Relaxed structures from a DFT study of TiCl4 adsorbed on fluorinated monoclinic ZrO2(001), with 7.5 bridging F per nm²

They can include metastable forms and reference structures, such as a clean host or a free molecule. Learned potentials proposed many of the starting structures, and made any amorphous part.

A slab (Cl4F16O56TiZr32), relaxed in r2SCAN+rVV10 with the first 28 atoms held:
109
Lattice="10.2553 0 0 0 10.4642 0 0 0 31" pbc="T T F"
F 4.083 1.177 5
F 9.21 1.177 5.001
F 4.082 6.41 5.001
F 9.21 6.41 5
O 4.286 3.775 5.25
O 9.414 3.775 5.249
O 4.287 9.007 5.25
O 9.413 9.007 5.25
F 1.43 0.992 5.605
F 6.557 0.99 5.606
F 1.429 6.222 5.605
F 6.558 6.223 5.606
Zr 3.063 4.962 6.159
Zr 8.192 4.962 6.159
Zr 3.063 10.194 6.159
Zr 8.191 10.194 6.16
Zr 0.015 2.413 6.381
Zr 5.142 2.413 6.381
Zr 0.015 7.645 6.381
Zr 5.143 7.645 6.382
O 1.687 3.578 6.772
O 6.816 3.578 6.772
O 1.687 8.81 6.772
O 6.815 8.811 6.773
O 3.662 1.249 7.48
O 8.789 1.249 7.48
O 3.662 6.481 7.479
O 8.79 6.48 7.48
O 4.072 3.918 7.789
O 9.2 3.918 7.791
O 4.071 9.152 7.801
O 9.201 9.15 7.799
O 0.894 1.598 8.277
O 6.016 1.602 8.286
O 0.892 6.833 8.276
O 6.02 6.835 8.277
Zr 2.495 2.799 8.699
Zr 7.622 2.801 8.698
Zr 2.49 8.036 8.706
Zr 7.619 8.038 8.708
Zr 4.773 0.224 9.145
Zr 9.903 0.225 9.136
Zr 4.766 5.459 9.125
Zr 9.886 5.463 9.129
O 1.28 4.24 9.488
O 6.411 4.242 9.487
O 1.298 9.483 9.501
O 6.425 9.485 9.496
O 3.194 1.334 10.107
O 8.326 1.331 10.09
O 3.195 6.564 10.082
O 8.321 6.568 10.087
O 3.648 3.881 10.368
O 8.77 3.883 10.376
O 3.658 9.117 10.404
O 8.792 9.119 10.398
O 0.438 0.966 10.99
O 5.552 0.954 11.009
O 0.433 6.206 10.972
O 5.557 6.197 10.976
Zr 2.093 5.007 11.313
Zr 7.209 4.986 11.336
Zr 2.099 10.224 11.367
Zr 7.234 10.221 11.37
Zr 4.336 2.414 11.77
Zr 9.44 2.397 11.759
Zr 4.373 7.656 11.776
Zr 9.49 7.659 11.777
O 0.814 3.619 12.177
O 5.944 3.604 12.174
O 0.897 8.793 12.163
O 6.019 8.794 12.159
O 7.873 1.31 12.698
O 2.783 6.539 12.68
O 7.907 6.532 12.685
O 2.735 1.315 12.754
O 3.175 3.985 12.939
O 8.309 3.971 12.968
O 3.25 9.227 13.026
O 8.366 9.222 13.018
O 5.071 1.688 13.714
O 10.223 1.683 13.668
O 0.03 6.862 13.698
O 5.157 6.871 13.705
Zr 1.635 2.829 13.978
Zr 6.808 2.794 14.079
Zr 1.72 7.992 14.07
Zr 6.876 8.003 14.07
Zr 3.792 5.479 14.309
Zr 8.906 5.477 14.317
Zr 3.829 0.255 14.404
Zr 8.904 0.289 14.451
F 5.455 9.438 14.725
F 0.333 4.264 14.827
F 0.317 9.404 14.758
F 5.444 4.256 14.851
O 7.498 1.38 15.215
O 2.556 6.622 15.238
O 7.681 6.634 15.242
O 2.271 1.321 15.289
F 2.807 3.9 15.388
F 7.943 3.974 15.448
F 2.733 9.235 15.492
F 7.893 9.218 15.491
Cl 10.024 1.096 16.813
Cl 4.514 0.8 16.892
Ti 2.116 1.02 17.157
Cl 2.192 2.813 18.374
Cl 2.005 9.742 18.483

A slab (Cl4F16O56TiZr32), relaxed in r2SCAN+rVV10 with the first 28 atoms held:
109
Lattice="10.2553 0 0 0 10.4642 0 0 0 31" pbc="T T F"
F 4.083 1.177 5
F 9.21 1.177 5.001
F 4.082 6.41 5.001
F 9.21 6.41 5
O 4.286 3.775 5.25
O 9.414 3.775 5.249
O 4.287 9.007 5.25
O 9.413 9.007 5.25
F 1.43 0.992 5.605
F 6.557 0.99 5.606
F 1.429 6.222 5.605
F 6.558 6.223 5.606
Zr 3.063 4.962 6.159
Zr 8.192 4.962 6.159
Zr 3.063 10.194 6.159
Zr 8.191 10.194 6.16
Zr 0.015 2.413 6.381
Zr 5.142 2.413 6.381
Zr 0.015 7.645 6.381
Zr 5.143 7.645 6.382
O 1.687 3.578 6.772
O 6.816 3.578 6.772
O 1.687 8.81 6.772
O 6.815 8.811 6.773
O 3.662 1.249 7.48
O 8.789 1.249 7.48
O 3.662 6.481 7.479
O 8.79 6.48 7.48
O 4.072 3.919 7.798
O 9.199 3.92 7.801
O 9.2 9.15 7.79
O 4.071 9.151 7.791
O 0.893 1.602 8.276
O 6.019 1.602 8.276
O 0.889 6.834 8.285
O 6.021 6.831 8.278
Zr 2.49 2.806 8.707
Zr 7.617 2.805 8.706
Zr 2.494 8.033 8.699
Zr 7.622 8.032 8.7
Zr 4.758 0.231 9.129
Zr 9.893 0.228 9.125
Zr 4.775 5.457 9.136
Zr 9.9 5.456 9.145
O 1.297 4.253 9.496
O 6.426 4.252 9.501
O 1.283 9.474 9.488
O 6.408 9.473 9.489
O 3.193 1.337 10.087
O 8.322 1.332 10.082
O 3.199 6.564 10.09
O 8.322 6.566 10.107
O 3.665 3.887 10.399
O 8.786 3.885 10.405
O 3.642 9.115 10.376
O 8.776 9.113 10.369
O 0.43 0.966 10.976
O 5.56 0.975 10.972
O 0.425 6.187 11.008
O 5.566 6.199 10.99
Zr 2.081 10.218 11.336
Zr 7.22 10.24 11.314
Zr 2.106 4.989 11.37
Zr 7.226 4.992 11.367
Zr 4.362 2.428 11.777
Zr 9.5 2.424 11.777
Zr 4.312 7.63 11.759
Zr 9.463 7.647 11.77
O 0.89 3.564 12.161
O 6.024 3.562 12.164
O 0.816 8.837 12.175
O 5.941 8.853 12.178
O 2.78 1.301 12.685
O 7.91 1.307 12.681
O 2.746 6.543 12.697
O 7.862 6.548 12.754
O 8.302 9.217 12.941
O 3.238 3.99 13.018
O 8.377 3.995 13.027
O 3.181 9.204 12.968
O 0.031 1.638 13.705
O 5.158 1.63 13.699
O 5.095 6.915 13.667
O 10.199 6.918 13.713
Zr 6.762 8.062 13.979
Zr 1.748 2.772 14.071
Zr 6.847 2.761 14.071
Zr 1.68 8.027 14.08
Zr 3.778 0.246 14.318
Zr 8.919 0.248 14.309
Zr 8.956 5.487 14.405
Zr 3.776 5.522 14.452
F 0.325 4.204 14.728
F 5.443 4.171 14.76
F 5.458 9.495 14.828
F 0.314 9.487 14.852
O 2.554 1.405 15.243
O 7.685 1.392 15.239
O 2.372 6.614 15.215
O 7.399 6.555 15.29
F 7.931 9.135 15.389
F 2.813 9.208 15.448
F 2.764 3.988 15.491
F 7.859 4.006 15.493
Cl 4.898 6.335 16.812
Cl 9.643 6.037 16.891
Ti 7.245 6.256 17.158
Cl 7.321 8.05 18.372
Cl 7.131 4.514 18.485

A slab (Cl4F16O56TiZr32), relaxed in r2SCAN+rVV10 with the first 28 atoms held:
109
Lattice="10.2553 0 0 0 10.4642 0 0 0 31" pbc="T T F"
F 4.083 1.177 5
F 9.21 1.177 5.001
F 4.082 6.41 5.001
F 9.21 6.41 5
O 4.286 3.775 5.25
O 9.414 3.775 5.249
O 4.287 9.007 5.25
O 9.413 9.007 5.25
F 1.43 0.992 5.605
F 6.557 0.99 5.606
F 1.429 6.222 5.605
F 6.558 6.223 5.606
Zr 3.063 4.962 6.159
Zr 8.192 4.962 6.159
Zr 3.063 10.194 6.159
Zr 8.191 10.194 6.16
Zr 0.015 2.413 6.381
Zr 5.142 2.413 6.381
Zr 0.015 7.645 6.381
Zr 5.143 7.645 6.382
O 1.687 3.578 6.772
O 6.816 3.578 6.772
O 1.687 8.81 6.772
O 6.815 8.811 6.773
O 3.662 1.249 7.48
O 8.789 1.249 7.48
O 3.662 6.481 7.479
O 8.79 6.48 7.48
O 4.072 3.919 7.791
O 9.201 3.917 7.789
O 4.072 9.151 7.799
O 9.199 9.152 7.801
O 0.888 1.602 8.286
O 6.021 1.599 8.278
O 0.893 6.834 8.276
O 6.019 6.834 8.277
Zr 2.494 2.801 8.698
Zr 7.623 2.799 8.699
Zr 2.491 8.037 8.707
Zr 7.618 8.036 8.706
Zr 4.775 0.225 9.136
Zr 9.901 0.224 9.145
Zr 4.758 5.463 9.129
Zr 9.894 5.459 9.125
O 1.283 4.241 9.488
O 6.408 4.241 9.488
O 1.298 9.485 9.496
O 6.426 9.483 9.501
O 3.199 1.331 10.09
O 8.322 1.334 10.107
O 3.193 6.568 10.087
O 8.322 6.564 10.082
O 3.643 3.882 10.376
O 8.776 3.88 10.369
O 3.665 9.118 10.399
O 8.786 9.116 10.404
O 0.425 0.954 11.009
O 5.565 0.965 10.991
O 0.429 6.197 10.977
O 5.559 6.205 10.973
Zr 2.082 4.985 11.336
Zr 7.22 5.007 11.314
Zr 2.106 10.221 11.37
Zr 7.226 10.223 11.367
Zr 4.312 2.396 11.76
Zr 9.463 2.414 11.77
Zr 4.362 7.659 11.777
Zr 9.501 7.656 11.777
O 0.817 3.603 12.175
O 5.942 3.618 12.177
O 0.891 8.793 12.16
O 6.025 8.792 12.163
O 2.745 1.309 12.697
O 2.78 6.532 12.685
O 7.911 6.539 12.681
O 7.862 1.315 12.754
O 8.303 3.985 12.94
O 3.181 3.971 12.968
O 3.239 9.221 13.018
O 8.379 9.226 13.026
O 5.094 1.683 13.668
O 10.197 1.688 13.715
O 0.03 6.871 13.706
O 5.157 6.862 13.7
Zr 6.762 2.828 13.979
Zr 1.68 2.793 14.08
Zr 1.749 8.002 14.07
Zr 6.848 7.991 14.07
Zr 3.779 5.476 14.317
Zr 8.92 5.478 14.309
Zr 8.957 0.254 14.404
Zr 3.776 0.289 14.453
F 0.329 9.44 14.725
F 5.461 4.264 14.826
F 5.446 9.405 14.758
F 0.316 4.256 14.852
O 2.369 1.378 15.215
O 2.553 6.633 15.242
O 7.683 6.62 15.239
O 7.398 1.319 15.289
F 7.935 3.898 15.388
F 2.816 3.972 15.448
F 2.767 9.216 15.491
F 7.862 9.233 15.492
Cl 4.895 1.103 16.812
Cl 9.64 0.798 16.893
Ti 7.243 1.017 17.157
Cl 7.319 2.809 18.374
Cl 7.125 9.738 18.482
